Relaxed crystal structures

Cu2ZnAl2 (P-3m1), relaxed in PBEsol:
{"group": "P-3m1", "cell": {"a": 4.095, "c": 4.912}, "sites": [["Zn", "1a", 0, 0, 0], ["Al", "2d", "1/3", "2/3", 0.6477], ["Cu", "2d", "1/3", "2/3", 0.1495]]}

LiCuZn (Imma), relaxed in PBEsol:
{"group": "Imma", "cell": {"a": 4.984, "b": 4.922, "c": 6.862}, "sites": [["Li", "4e", 0, 0.25, 0.1295], ["Cu", "4b", 0, 0, 0.5], ["Zn", "4d", 0.25, 0.25, 0.75]]}

LiCu4Al (F-43m), relaxed in PBEsol:
{"group": "F-43m", "cell": {"a": 6.761}, "sites": [["Li", "4a", 0, 0, 0], ["Al", "4c", 0.25, 0.25, 0.25], ["Cu", "16e", 0.6249, 0.6249, 0.6249]]}

LiYCu4 (F-43m), relaxed in PBEsol:
{"group": "F-43m", "cell": {"a": 7.038}, "sites": [["Li", "4a", 0, 0, 0], ["Y", "4c", 0.25, 0.25, 0.25], ["Cu", "16e", 0.6264, 0.6264, 0.6264]]}
